Relaxed structures from a DFT study of gaseous Rh(NH2)3; name: triamidorhodium

They can include metastable forms and fragments. An ion may have rearranged or come apart. Learned potentials proposed many of the starting structures.

The neutral form of Rh(NH2)3 (6 H, 3 N and 1 Rh atoms, singlet), relaxed in ωB97X-D3(BJ):
10
pbc="F F F"
Rh 0 0 0
N -1.014 0.23 -1.508
H -2 0.016 -1.549
H -0.64 0.584 -2.376
N 0.164 1.365 1.211
H 0.894 2.061 1.166
H -0.468 1.491 1.988
N 0.851 -1.595 0.297
H 1.784 -1.792 -0.032
H 0.43 -2.361 0.802

The cation of Rh(NH2)3 (6 H, 3 N and 1 Rh atoms, charge +1, doublet), relaxed in ωB97X-D3(BJ):
10
pbc="F F F"
Rh 0 0 0.001
N -0.884 1.392 -0.77
H -0.982 1.493 -1.773
H -1.32 2.131 -0.231
N 1.782 0.132 0.344
H 2.148 0.485 1.22
H 2.491 -0.141 -0.326
N -0.898 -1.525 0.426
H -1.345 -1.667 1.324
H -0.993 -2.302 -0.216

The anion of Rh(NH2)3 (6 H, 3 N and 1 Rh atoms, charge -1, doublet), relaxed in ωB97X-D3(BJ):
10
pbc="F F F"
Rh 0.118 0.126 0.289
N -0.911 0.212 -1.361
H -1.633 -0.505 -1.37
H -0.317 0.027 -2.166
N 0.167 1.706 1.463
H 0.731 2.525 1.272
H -0.593 1.969 2.079
N 0.828 -1.704 0.178
H 1.461 -1.898 -0.592
H 0.148 -2.458 0.208
